Relaxed structures from a DFT study of these cases:
- the reaction ZnCl2* + en(g) → ZnCl2(en)* (en = ethylenediamine) at a top Zn atom (originally bonded to 3 O) on bare wurtzite ZnO(10-10)
- the reaction ZnCl2(en)* + 2 H* (on O) → Zn vacancy holding 2 H + ZnCl2(en)(g) (en = ethylenediamine) at a top Zn atom (originally bonded to 3 O) on bare wurtzite ZnO(10-10)
- the reaction Zn* + 2 HCl(g) + en(g) → Zn vacancy holding 2 H + ZnCl2(en)(g) (en = ethylenediamine) at a top Zn atom (originally bonded to 3 O) on bare wurtzite ZnO(10-10)
- the etch reaction ZnO(s) + 2 HCl(g) + en(g) → ZnCl2(en)(g) + H2O(g) (en = ethylenediamine) of bulk ZnO (P63mc)
- a top Zn atom (originally bonded to 3 O) carrying 2 Cl (the surface has 2 H on its O atoms) on bare wurtzite ZnO(10-10)
- a top Zn atom (originally bonded to 3 O) carrying 2 Cl and 1 en (the surface has 2 H on its O atoms; en = ethylenediamine) on bare wurtzite ZnO(10-10)

They can include metastable forms and reference structures, such as a clean host or a free molecule. Learned potentials proposed many of the starting structures, and made any amorphous part.

A slab (C2Cl2H10N2O64Zn64), relaxed in r2SCAN+rVV10 with the first 64 atoms held:
144
Lattice="12.232 0 0 -5.4269 10.9622 0 0 0 30" pbc="T T F"
O 2.527 0.332 6
O 8.643 0.332 6
O 4.228 3.072 6
O 10.344 3.072 6
O -0.187 5.813 6
O 5.929 5.813 6
O 1.514 8.554 6
O 7.63 8.554 6
Zn 0.992 1.289 6.344
Zn 7.108 1.289 6.344
Zn 2.693 4.03 6.344
Zn 8.809 4.03 6.344
Zn -1.722 6.77 6.344
Zn 4.394 6.77 6.344
Zn -0.02 9.511 6.344
Zn 6.096 9.511 6.344
Zn 3.892 1.382 6.815
Zn 10.008 1.382 6.815
Zn -0.522 4.123 6.815
Zn 5.593 4.123 6.815
Zn 1.179 6.863 6.815
Zn 7.295 6.863 6.815
Zn -3.236 9.604 6.815
Zn 2.88 9.604 6.815
O 5.562 0.35 6.964
O 11.678 0.35 6.964
O 1.147 3.091 6.964
O 7.263 3.091 6.964
O 2.848 5.832 6.964
O 8.964 5.832 6.964
O -1.566 8.572 6.964
O 4.55 8.572 6.964
O 3.349 1.715 8.765
O 9.465 1.715 8.765
O -1.066 4.455 8.765
O 5.05 4.455 8.765
O 0.635 7.196 8.765
O 6.751 7.196 8.765
O -3.779 9.936 8.765
O 2.336 9.936 8.765
Zn 6.102 0.01 8.878
Zn 12.218 0.01 8.878
Zn 1.687 2.75 8.878
Zn 7.803 2.75 8.878
Zn 3.389 5.491 8.878
Zn 9.505 5.491 8.878
Zn -1.026 8.231 8.878
Zn 5.09 8.231 8.878
Zn 3.021 0.02 9.675
Zn 9.136 0.02 9.675
Zn 4.722 2.76 9.675
Zn 10.838 2.76 9.675
Zn 0.307 5.501 9.675
Zn 6.423 5.501 9.675
Zn 2.008 8.242 9.675
Zn 8.124 8.242 9.675
O 0.285 1.722 9.758
O 6.401 1.722 9.758
O 1.986 4.463 9.758
O 8.102 4.463 9.758
O -2.428 7.203 9.758
O 3.688 7.203 9.758
O -0.727 9.944 9.758
O 5.389 9.944 9.758
O 1.482 8.569 11.547
O 7.587 8.572 11.52
O 8.576 0.344 11.561
O 2.494 0.361 11.557
Zn 0.807 1.385 11.643
Zn 6.899 1.385 11.641
O 4.214 3.07 11.614
O 10.305 3.09 11.559
Zn 2.534 4.123 11.636
Zn 8.622 4.124 11.623
O -0.19 5.833 11.568
O 5.907 5.832 11.559
Zn -1.87 6.862 11.615
Zn 4.24 6.89 11.645
Zn -0.171 9.621 11.629
Zn 5.918 9.611 11.644
Zn -3.206 9.568 12.344
Zn 9.992 1.363 12.412
Zn -0.513 4.117 12.421
Zn 3.857 1.36 12.522
O 7.235 3.101 12.547
Zn 5.574 4.177 12.515
O 2.874 5.812 12.548
O 8.957 5.827 12.504
Zn 1.223 6.877 12.473
Zn 7.278 6.902 12.506
O -1.546 8.56 12.53
Zn 2.861 9.581 12.485
O 5.535 0.343 12.583
O 11.659 0.354 12.556
O 1.151 3.082 12.557
O 4.538 8.587 12.551
O -3.819 9.861 14.21
O 9.421 1.747 14.331
O -1.115 4.488 14.336
O 0.645 7.216 14.349
O 6.838 7.288 14.325
Zn 7.699 2.665 14.406
Zn -2.74 5.651 14.365
Zn -1.042 8.268 14.436
O 2.26 9.931 14.354
O 3.326 1.583 14.471
Zn 1.706 2.725 14.498
O 5.138 4.483 14.479
Zn 3.413 5.52 14.492
Zn 5.157 8.239 14.506
H -4.067 8.964 14.518
Zn 6.744 10.95 14.516
Zn 0.579 10.954 14.514
Zn -1.222 2.657 14.877
Zn 0.495 5.391 14.876
Zn 3.808 10.876 14.899
Zn 4.822 2.668 15.01
O 0.296 1.702 15.274
O 2.028 4.439 15.28
O 8.112 4.447 15.258
Zn 6.474 5.702 15.262
O -2.367 7.211 15.331
O 3.751 7.197 15.296
Zn 2.14 8.159 15.273
O 5.342 9.969 15.321
O 6.378 1.695 15.362
Zn -2.424 10.805 15.359
O -0.748 9.897 15.45
H 8.309 4.377 16.2
H -0.4 6.781 16.825
H 0.528 9.338 16.752
Zn -3.272 7.799 16.854
N 1.35 8.801 17.077
Cl -3.682 10.102 17.232
Cl 7.223 6.444 17.489
H -1.28 8.963 17.459
H 2.014 9.47 17.455
C -0.354 7.172 17.847
N -1.484 8.107 17.983
H 1.77 7.021 18.108
C 1.004 7.801 18.112
H -0.508 6.334 18.529
H -1.617 8.386 18.95
H 1 8.26 19.107

A slab (C2Cl2H10N2O64Zn64), relaxed in r2SCAN+rVV10 with the first 64 atoms held:
144
Lattice="12.232 0 0 -5.4269 10.9622 0 0 0 30" pbc="T T F"
O 2.527 0.332 6
O 8.643 0.332 6
O 4.228 3.072 6
O 10.344 3.072 6
O -0.187 5.813 6
O 5.929 5.813 6
O 1.514 8.554 6
O 7.63 8.554 6
Zn 0.992 1.289 6.344
Zn 7.108 1.289 6.344
Zn 2.693 4.03 6.344
Zn 8.809 4.03 6.344
Zn -1.722 6.77 6.344
Zn 4.394 6.77 6.344
Zn -0.02 9.511 6.344
Zn 6.096 9.511 6.344
Zn 3.892 1.382 6.815
Zn 10.008 1.382 6.815
Zn -0.522 4.123 6.815
Zn 5.593 4.123 6.815
Zn 1.179 6.863 6.815
Zn 7.295 6.863 6.815
Zn -3.236 9.604 6.815
Zn 2.88 9.604 6.815
O 5.562 0.35 6.964
O 11.678 0.35 6.964
O 1.147 3.091 6.964
O 7.263 3.091 6.964
O 2.848 5.832 6.964
O 8.964 5.832 6.964
O -1.566 8.572 6.964
O 4.55 8.572 6.964
O 3.349 1.715 8.765
O 9.465 1.715 8.765
O -1.066 4.455 8.765
O 5.05 4.455 8.765
O 0.635 7.196 8.765
O 6.751 7.196 8.765
O -3.779 9.936 8.765
O 2.336 9.936 8.765
Zn 6.102 0.01 8.878
Zn 12.218 0.01 8.878
Zn 1.687 2.75 8.878
Zn 7.803 2.75 8.878
Zn 3.389 5.491 8.878
Zn 9.505 5.491 8.878
Zn -1.026 8.231 8.878
Zn 5.09 8.231 8.878
Zn 3.021 0.02 9.675
Zn 9.136 0.02 9.675
Zn 4.722 2.76 9.675
Zn 10.838 2.76 9.675
Zn 0.307 5.501 9.675
Zn 6.423 5.501 9.675
Zn 2.008 8.242 9.675
Zn 8.124 8.242 9.675
O 0.285 1.722 9.758
O 6.401 1.722 9.758
O 1.986 4.463 9.758
O 8.102 4.463 9.758
O -2.428 7.203 9.758
O 3.688 7.203 9.758
O -0.727 9.944 9.758
O 5.389 9.944 9.758
O 2.503 0.365 11.538
O 1.488 8.566 11.549
O 7.591 8.585 11.527
O 8.572 0.332 11.556
Zn 0.821 1.357 11.631
Zn 6.898 1.388 11.647
O 4.21 3.089 11.614
O 10.307 3.096 11.563
Zn 2.528 4.126 11.636
Zn 8.614 4.124 11.64
O -0.179 5.839 11.564
O 5.885 5.827 11.562
Zn -1.862 6.874 11.618
Zn -0.174 9.625 11.622
Zn 5.917 9.606 11.638
Zn 4.21 6.879 11.652
Zn 9.971 1.369 12.4
Zn -0.524 4.138 12.413
Zn 7.328 6.856 12.367
Zn 3.858 1.362 12.508
O 7.235 3.086 12.543
Zn 5.59 4.163 12.536
O 8.985 5.829 12.505
Zn 1.206 6.892 12.491
O -1.543 8.571 12.503
Zn -3.228 9.588 12.46
Zn 2.861 9.579 12.481
O 5.532 0.342 12.575
O 11.639 0.368 12.55
O 1.127 3.067 12.572
O 2.853 5.806 12.583
O 4.547 8.574 12.57
O -3.752 10.001 14.231
O 9.417 1.717 14.32
O -1.056 4.532 14.341
O 6.777 7.236 14.257
Zn 1.765 2.78 14.423
Zn 9.449 5.605 14.449
O 0.589 7.246 14.358
Zn -1.127 8.297 14.418
O 2.268 9.922 14.351
Zn 6.795 10.779 14.405
Zn 6.016 0.003 14.499
O 3.364 1.685 14.455
Zn 7.723 2.78 14.482
O 5.171 4.542 14.497
Zn 3.435 5.51 14.53
Zn 5.048 8.258 14.534
H 7.534 7.765 14.577
Zn 10.821 2.787 14.896
Zn 0.539 5.437 14.902
Zn 3.8 10.874 14.909
Zn 4.893 2.709 15.01
O -2.554 7.316 15.227
O 6.408 1.686 15.337
O 0.207 1.757 15.301
O 2.025 4.431 15.334
O 8.202 4.432 15.272
O 3.685 7.21 15.316
Zn 2.072 8.178 15.287
O 5.355 9.982 15.331
Zn -2.394 10.841 15.258
Zn 6.67 5.534 15.381
O -0.73 9.908 15.451
H 0.396 1.521 16.22
H -0.497 6.877 16.796
Zn -3.322 8.06 16.77
H 0.579 9.436 16.792
N 1.354 8.832 17.109
H -1.254 9.117 17.239
Cl -3.66 10.417 17.278
Cl 7.052 6.853 17.367
H 2.067 9.434 17.507
C -0.474 7.307 17.803
N -1.531 8.33 17.842
H 1.628 7.023 18.14
C 0.91 7.847 18.121
H -0.725 6.511 18.505
H -1.66 8.701 18.778
H 0.899 8.302 19.118

A slab (C2Cl2H10N2O64Zn64), relaxed in r2SCAN+rVV10 with the first 64 atoms held:
144
Lattice="12.232 0 0 -5.4269 10.9622 0 0 0 30" pbc="T T F"
O 2.527 0.332 6
O 8.643 0.332 6
O 4.228 3.072 6
O 10.344 3.072 6
O -0.187 5.813 6
O 5.929 5.813 6
O 1.514 8.554 6
O 7.63 8.554 6
Zn 0.992 1.289 6.344
Zn 7.108 1.289 6.344
Zn 2.693 4.03 6.344
Zn 8.809 4.03 6.344
Zn -1.722 6.77 6.344
Zn 4.394 6.77 6.344
Zn -0.02 9.511 6.344
Zn 6.096 9.511 6.344
Zn 3.892 1.382 6.815
Zn 10.008 1.382 6.815
Zn -0.522 4.123 6.815
Zn 5.593 4.123 6.815
Zn 1.179 6.863 6.815
Zn 7.295 6.863 6.815
Zn -3.236 9.604 6.815
Zn 2.88 9.604 6.815
O 5.562 0.35 6.964
O 11.678 0.35 6.964
O 1.147 3.091 6.964
O 7.263 3.091 6.964
O 2.848 5.832 6.964
O 8.964 5.832 6.964
O -1.566 8.572 6.964
O 4.55 8.572 6.964
O 3.349 1.715 8.765
O 9.465 1.715 8.765
O -1.066 4.455 8.765
O 5.05 4.455 8.765
O 0.635 7.196 8.765
O 6.751 7.196 8.765
O -3.779 9.936 8.765
O 2.336 9.936 8.765
Zn 6.102 0.01 8.878
Zn 12.218 0.01 8.878
Zn 1.687 2.75 8.878
Zn 7.803 2.75 8.878
Zn 3.389 5.491 8.878
Zn 9.505 5.491 8.878
Zn -1.026 8.231 8.878
Zn 5.09 8.231 8.878
Zn 3.021 0.02 9.675
Zn 9.136 0.02 9.675
Zn 4.722 2.76 9.675
Zn 10.838 2.76 9.675
Zn 0.307 5.501 9.675
Zn 6.423 5.501 9.675
Zn 2.008 8.242 9.675
Zn 8.124 8.242 9.675
O 0.285 1.722 9.758
O 6.401 1.722 9.758
O 1.986 4.463 9.758
O 8.102 4.463 9.758
O -2.428 7.203 9.758
O 3.688 7.203 9.758
O -0.727 9.944 9.758
O 5.389 9.944 9.758
O 10.304 3.074 11.547
O 5.902 5.839 11.549
O 7.578 8.582 11.53
O 2.499 0.323 11.581
O 8.614 0.355 11.586
Zn 0.816 1.371 11.635
Zn 6.916 1.358 11.63
O 4.231 3.105 11.59
Zn 2.543 4.148 11.636
Zn 8.622 4.097 11.609
O -0.18 5.84 11.568
Zn -1.856 6.866 11.607
Zn 4.241 6.897 11.648
O 1.475 8.58 11.553
Zn -0.198 9.601 11.635
Zn 5.9 9.617 11.648
Zn 3.876 1.399 12.442
Zn -0.488 4.08 12.391
O 8.934 5.833 12.427
Zn -3.254 9.549 12.409
Zn 10.021 1.394 12.493
O 1.184 3.065 12.523
O 7.229 3.077 12.528
Zn 5.594 4.192 12.519
Zn 1.228 6.882 12.485
Zn 7.261 6.905 12.512
Zn 2.867 9.586 12.488
O 5.525 0.331 12.578
O 11.68 0.345 12.569
O 2.879 5.826 12.558
O -1.576 8.559 12.579
O 4.538 8.586 12.566
O -1.07 4.452 14.236
Zn -2.7 5.56 14.23
O 6.828 7.275 14.328
O 3.329 1.686 14.384
O 9.482 1.771 14.409
Zn 7.717 2.602 14.373
O 0.679 7.231 14.372
O -3.824 9.888 14.365
O 2.289 9.939 14.37
Zn 12.119 0.067 14.533
Zn 1.64 2.764 14.485
O 5.144 4.521 14.469
Zn 3.411 5.545 14.512
Zn -1.045 8.184 14.47
Zn 5.164 8.235 14.527
Zn 0.611 10.931 14.493
H -4.012 8.991 14.715
Zn 0.461 5.394 14.88
Zn 3.834 10.897 14.929
Zn 4.853 2.715 14.978
Zn -2.261 10.863 14.993
O 8.103 4.409 15.142
O 0.271 1.744 15.318
O 6.358 1.673 15.337
Zn -1.287 2.802 15.273
O 2.019 4.463 15.272
Zn 6.531 5.687 15.278
O -2.312 7.049 15.328
O 3.752 7.214 15.338
Zn 2.151 8.179 15.318
O 5.358 9.963 15.349
O -0.764 9.865 15.445
H 8.43 4.231 16.038
H 0.478 9.392 16.758
Zn -2.703 6.39 17.035
H 0.172 6.578 17.056
N 1.35 8.947 17.09
Cl -1.858 4.154 17.308
H -1.381 8.437 17.321
H 1.971 9.706 17.353
Cl 7.312 6.24 17.539
C 0.011 7.078 18.016
N -1.352 7.661 17.988
C 1.13 8.072 18.258
H 2.052 7.515 18.44
H 0.027 6.3 18.779
H -1.59 8.035 18.901
H 0.912 8.661 19.158

A slab (C2Cl2H10N2O64Zn64), relaxed in r2SCAN+rVV10 with the first 64 atoms held:
144
Lattice="12.232 0 0 -5.4269 10.9622 0 0 0 30" pbc="T T F"
O 2.527 0.332 6
O 8.643 0.332 6
O 4.228 3.072 6
O 10.344 3.072 6
O -0.187 5.813 6
O 5.929 5.813 6
O 1.514 8.554 6
O 7.63 8.554 6
Zn 0.992 1.289 6.344
Zn 7.108 1.289 6.344
Zn 2.693 4.03 6.344
Zn 8.809 4.03 6.344
Zn -1.722 6.77 6.344
Zn 4.394 6.77 6.344
Zn -0.02 9.511 6.344
Zn 6.096 9.511 6.344
Zn 3.892 1.382 6.815
Zn 10.008 1.382 6.815
Zn -0.522 4.123 6.815
Zn 5.593 4.123 6.815
Zn 1.179 6.863 6.815
Zn 7.295 6.863 6.815
Zn -3.236 9.604 6.815
Zn 2.88 9.604 6.815
O 5.562 0.35 6.964
O 11.678 0.35 6.964
O 1.147 3.091 6.964
O 7.263 3.091 6.964
O 2.848 5.832 6.964
O 8.964 5.832 6.964
O -1.566 8.572 6.964
O 4.55 8.572 6.964
O 3.349 1.715 8.765
O 9.465 1.715 8.765
O -1.066 4.455 8.765
O 5.05 4.455 8.765
O 0.635 7.196 8.765
O 6.751 7.196 8.765
O -3.779 9.936 8.765
O 2.336 9.936 8.765
Zn 6.102 0.01 8.878
Zn 12.218 0.01 8.878
Zn 1.687 2.75 8.878
Zn 7.803 2.75 8.878
Zn 3.389 5.491 8.878
Zn 9.505 5.491 8.878
Zn -1.026 8.231 8.878
Zn 5.09 8.231 8.878
Zn 3.021 0.02 9.675
Zn 9.136 0.02 9.675
Zn 4.722 2.76 9.675
Zn 10.838 2.76 9.675
Zn 0.307 5.501 9.675
Zn 6.423 5.501 9.675
Zn 2.008 8.242 9.675
Zn 8.124 8.242 9.675
O 0.285 1.722 9.758
O 6.401 1.722 9.758
O 1.986 4.463 9.758
O 8.102 4.463 9.758
O -2.428 7.203 9.758
O 3.688 7.203 9.758
O -0.727 9.944 9.758
O 5.389 9.944 9.758
O 2.484 0.353 11.558
O 8.61 0.379 11.554
Zn 6.931 1.425 11.631
O 4.197 3.06 11.595
O 10.317 3.084 11.57
Zn 2.519 4.105 11.642
Zn 8.64 4.136 11.623
O -0.222 5.816 11.557
O 5.904 5.828 11.55
Zn -1.895 6.867 11.616
Zn 4.231 6.86 11.633
O 7.602 8.549 11.554
O 1.484 8.572 11.56
Zn -0.178 9.637 11.642
Zn 5.945 9.597 11.629
Zn 0.807 1.389 11.65
Zn 10.029 1.367 12.443
Zn 1.175 6.856 12.432
Zn -3.206 9.575 12.392
Zn 2.885 9.618 12.415
O 5.575 0.376 12.539
Zn 3.867 1.341 12.511
Zn -0.531 4.128 12.464
Zn 5.578 4.158 12.481
O 2.838 5.817 12.537
O 8.958 5.825 12.523
O -1.548 8.557 12.499
O 4.535 8.58 12.515
O 11.681 0.32 12.583
O 1.131 3.082 12.584
O 7.265 3.12 12.567
Zn 7.273 6.877 12.551
O 0.575 7.168 14.337
O -3.713 9.89 14.31
O 2.376 9.975 14.327
O 9.465 1.73 14.368
Zn 7.775 2.724 14.431
O 5.043 4.42 14.389
O -1.156 4.529 14.381
Zn -2.777 5.725 14.415
O 6.705 7.125 14.359
Zn 5.103 8.174 14.41
Zn -1.086 8.267 14.447
Zn 6.133 0.069 14.473
O 3.324 1.566 14.452
Zn 1.704 2.683 14.526
Zn 3.369 5.481 14.469
Zn 6.81 10.896 14.518
H -3.723 8.956 14.622
Zn 4.836 2.613 14.949
Zn -1.201 2.697 14.929
Zn 2.094 8.179 14.917
Zn 0.479 5.365 14.961
Zn 3.933 10.87 14.958
O -2.645 7.443 15.191
O -0.571 9.895 15.229
O 0.275 1.662 15.289
O 2.012 4.406 15.31
O 8.123 4.496 15.316
Zn 6.354 5.565 15.326
O 3.641 7.211 15.261
O 6.434 1.757 15.354
O 5.425 9.855 15.352
Zn -2.22 10.795 15.405
H 8.435 4.484 16.238
H 6.227 8.723 16.652
Zn -3.523 7.744 16.826
H 4.454 6.974 17.202
N 5.92 5.472 17.319
H 5.389 4.614 17.44
N 6.839 8.398 17.419
Cl -2.813 10.038 17.5
H 6.805 5.342 17.82
H 7.169 9.274 17.823
C 5.161 6.594 17.945
Cl 9.082 5.855 18.06
C 6.061 7.694 18.463
H 4.593 6.215 18.799
H 5.414 8.408 18.982
H 6.768 7.294 19.195

A slab (C2Cl2H10N2O64Zn64), relaxed in r2SCAN+rVV10 with the first 64 atoms held:
144
Lattice="12.232 0 0 -5.4269 10.9622 0 0 0 30" pbc="T T F"
O 2.527 0.332 6
O 8.643 0.332 6
O 4.228 3.072 6
O 10.344 3.072 6
O -0.187 5.813 6
O 5.929 5.813 6
O 1.514 8.554 6
O 7.63 8.554 6
Zn 0.992 1.289 6.344
Zn 7.108 1.289 6.344
Zn 2.693 4.03 6.344
Zn 8.809 4.03 6.344
Zn -1.722 6.77 6.344
Zn 4.394 6.77 6.344
Zn -0.02 9.511 6.344
Zn 6.096 9.511 6.344
Zn 3.892 1.382 6.815
Zn 10.008 1.382 6.815
Zn -0.522 4.123 6.815
Zn 5.593 4.123 6.815
Zn 1.179 6.863 6.815
Zn 7.295 6.863 6.815
Zn -3.236 9.604 6.815
Zn 2.88 9.604 6.815
O 5.562 0.35 6.964
O 11.678 0.35 6.964
O 1.147 3.091 6.964
O 7.263 3.091 6.964
O 2.848 5.832 6.964
O 8.964 5.832 6.964
O -1.566 8.572 6.964
O 4.55 8.572 6.964
O 3.349 1.715 8.765
O 9.465 1.715 8.765
O -1.066 4.455 8.765
O 5.05 4.455 8.765
O 0.635 7.196 8.765
O 6.751 7.196 8.765
O -3.779 9.936 8.765
O 2.336 9.936 8.765
Zn 6.102 0.01 8.878
Zn 12.218 0.01 8.878
Zn 1.687 2.75 8.878
Zn 7.803 2.75 8.878
Zn 3.389 5.491 8.878
Zn 9.505 5.491 8.878
Zn -1.026 8.231 8.878
Zn 5.09 8.231 8.878
Zn 3.021 0.02 9.675
Zn 9.136 0.02 9.675
Zn 4.722 2.76 9.675
Zn 10.838 2.76 9.675
Zn 0.307 5.501 9.675
Zn 6.423 5.501 9.675
Zn 2.008 8.242 9.675
Zn 8.124 8.242 9.675
O 0.285 1.722 9.758
O 6.401 1.722 9.758
O 1.986 4.463 9.758
O 8.102 4.463 9.758
O -2.428 7.203 9.758
O 3.688 7.203 9.758
O -0.727 9.944 9.758
O 5.389 9.944 9.758
O 7.6 8.563 11.535
O 2.505 0.326 11.561
O 8.62 0.367 11.575
Zn 0.842 1.372 11.633
Zn 6.919 1.381 11.619
O 4.209 3.107 11.57
O 10.314 3.098 11.553
Zn 2.525 4.135 11.642
Zn 8.634 4.133 11.612
O -0.215 5.805 11.569
O 5.903 5.835 11.558
Zn -1.887 6.869 11.629
Zn 4.237 6.868 11.638
O 1.466 8.56 11.563
Zn -0.22 9.613 11.637
Zn 5.945 9.598 11.626
Zn 2.863 9.603 12.404
Zn 3.883 1.394 12.458
Zn 10.038 1.41 12.452
O 7.24 3.092 12.495
Zn -0.535 4.099 12.491
Zn 5.576 4.161 12.518
O 8.974 5.808 12.521
Zn 1.163 6.849 12.451
Zn 7.312 6.881 12.506
Zn -3.271 9.558 12.522
O 5.561 0.343 12.551
O 11.662 0.336 12.554
O 1.147 3.082 12.556
O 2.85 5.835 12.583
O -1.56 8.551 12.553
O 4.533 8.597 12.556
Zn 7.75 2.722 14.339
O 6.802 7.208 14.318
O -3.768 9.943 14.345
O 2.32 9.916 14.348
Zn 0.132 0.085 14.411
O 3.376 1.711 14.352
O 9.499 1.769 14.365
O -1.085 4.47 14.386
O 5.122 4.457 14.439
Zn 9.467 5.512 14.411
O 0.59 7.178 14.379
Zn 5.154 8.107 14.394
Zn 6.051 0.017 14.473
Zn 1.676 2.716 14.475
Zn 3.439 5.48 14.502
Zn -1.085 8.265 14.49
Zn 9.188 0.011 14.881
Zn 2.16 8.098 14.94
Zn -2.253 10.834 14.935
Zn 0.494 5.354 14.974
Zn 4.817 2.693 15.243
O 8.099 4.395 15.25
Zn 6.53 5.589 15.21
H -3.325 7.706 15.202
O 0.274 1.734 15.335
O 6.461 1.693 15.327
Zn -1.305 2.754 15.337
O -2.494 7.205 15.271
O 3.73 7.212 15.326
O 5.366 9.967 15.307
O 2.053 4.424 15.359
O -0.684 9.924 15.36
H 5.589 9.822 16.233
H 3.123 3.616 16.733
H 6.639 2.106 16.953
N 3.893 3.008 17.064
Zn 8.089 4.121 17.157
H 3.451 2.147 17.38
Cl 10.191 3.289 17.541
Cl 7.006 6.085 17.593
N 6.9 2.6 17.847
H 5.002 4.602 17.827
C 4.613 3.648 18.181
H 7.553 1.977 18.315
C 5.738 2.798 18.746
H 5.336 1.821 19.043
H 3.927 3.862 19.007
H 6.094 3.292 19.653

A slab (C2Cl2H10N2O64Zn64), relaxed in r2SCAN+rVV10 with the first 64 atoms held:
144
Lattice="12.232 0 0 -5.4269 10.9622 0 0 0 30" pbc="T T F"
O 2.527 0.332 6
O 8.643 0.332 6
O 4.228 3.072 6
O 10.344 3.072 6
O -0.187 5.813 6
O 5.929 5.813 6
O 1.514 8.554 6
O 7.63 8.554 6
Zn 0.992 1.289 6.344
Zn 7.108 1.289 6.344
Zn 2.693 4.03 6.344
Zn 8.809 4.03 6.344
Zn -1.722 6.77 6.344
Zn 4.394 6.77 6.344
Zn -0.02 9.511 6.344
Zn 6.096 9.511 6.344
Zn 3.892 1.382 6.815
Zn 10.008 1.382 6.815
Zn -0.522 4.123 6.815
Zn 5.593 4.123 6.815
Zn 1.179 6.863 6.815
Zn 7.295 6.863 6.815
Zn -3.236 9.604 6.815
Zn 2.88 9.604 6.815
O 5.562 0.35 6.964
O 11.678 0.35 6.964
O 1.147 3.091 6.964
O 7.263 3.091 6.964
O 2.848 5.832 6.964
O 8.964 5.832 6.964
O -1.566 8.572 6.964
O 4.55 8.572 6.964
O 3.349 1.715 8.765
O 9.465 1.715 8.765
O -1.066 4.455 8.765
O 5.05 4.455 8.765
O 0.635 7.196 8.765
O 6.751 7.196 8.765
O -3.779 9.936 8.765
O 2.336 9.936 8.765
Zn 6.102 0.01 8.878
Zn 12.218 0.01 8.878
Zn 1.687 2.75 8.878
Zn 7.803 2.75 8.878
Zn 3.389 5.491 8.878
Zn 9.505 5.491 8.878
Zn -1.026 8.231 8.878
Zn 5.09 8.231 8.878
Zn 3.021 0.02 9.675
Zn 9.136 0.02 9.675
Zn 4.722 2.76 9.675
Zn 10.838 2.76 9.675
Zn 0.307 5.501 9.675
Zn 6.423 5.501 9.675
Zn 2.008 8.242 9.675
Zn 8.124 8.242 9.675
O 0.285 1.722 9.758
O 6.401 1.722 9.758
O 1.986 4.463 9.758
O 8.102 4.463 9.758
O -2.428 7.203 9.758
O 3.688 7.203 9.758
O -0.727 9.944 9.758
O 5.389 9.944 9.758
O 8.585 0.393 11.535
O 1.446 8.562 11.534
O 2.483 0.313 11.568
Zn 0.822 1.365 11.642
O 4.213 3.098 11.593
O 10.311 3.059 11.571
Zn 8.635 4.101 11.631
O -0.173 5.82 11.58
O 5.917 5.833 11.574
Zn 4.212 6.815 11.598
Zn -1.843 6.868 11.615
O 7.62 8.576 11.551
Zn -0.218 9.63 11.643
Zn 5.978 9.643 11.594
Zn 6.891 1.417 11.657
Zn 2.528 4.131 11.659
Zn -0.505 4.094 12.421
Zn 7.377 6.837 12.376
O 4.498 8.601 12.351
Zn 2.815 9.644 12.389
O 5.52 0.362 12.547
Zn 3.835 1.374 12.501
Zn 9.964 1.361 12.495
Zn 5.595 4.152 12.529
O 9.018 5.81 12.526
Zn 1.21 6.884 12.487
O 11.65 0.349 12.581
O 1.155 3.06 12.568
O 7.258 3.103 12.575
O 2.869 5.829 12.604
O -1.553 8.535 12.563
Zn -3.235 9.581 12.571
Zn 5.075 8.232 14.114
O 2.281 9.979 14.241
O -1.071 4.387 14.325
O 6.83 7.275 14.279
O 3.317 1.713 14.405
O 9.428 1.673 14.43
O 5.075 4.567 14.436
Zn 9.457 5.422 14.419
O 0.709 7.262 14.392
O -3.8 9.791 14.4
Zn 6.842 10.864 14.449
Zn 6.014 0.041 14.504
Zn 1.661 2.766 14.52
Zn 7.766 2.795 14.533
Zn -1.011 8.324 14.458
Zn 3.362 5.549 14.577
H 7.472 7.965 14.56
Zn 4.851 2.718 14.944
Zn -1.224 2.598 14.953
Zn 0.369 5.474 14.988
Zn 2.15 8.284 15.146
O 5.344 9.822 15.241
Zn 3.719 10.873 15.156
O 6.382 1.74 15.309
O 1.936 4.502 15.317
O 8.084 4.506 15.312
O 3.812 7.338 15.305
Zn -2.421 10.864 15.282
O 0.293 1.618 15.376
Zn 6.519 5.531 15.382
O -1.939 6.885 15.41
O -0.757 9.956 15.352
H -2.433 7.166 16.184
H -4.31 9.103 16.623
H 1.305 0.936 16.8
Zn 4.937 8.49 16.757
N 2.179 0.479 17.108
Cl 2.948 9.668 17.299
H 6.16 10.598 17.339
Cl 5.931 6.471 17.422
H 2.762 1.214 17.498
C -4.469 9.342 17.681
N 6.345 9.732 17.842
C -3.446 10.381 18.117
H 7.907 8.426 18.254
H -2.484 9.882 18.256
H 6.133 9.898 18.822
H -3.741 10.803 19.087
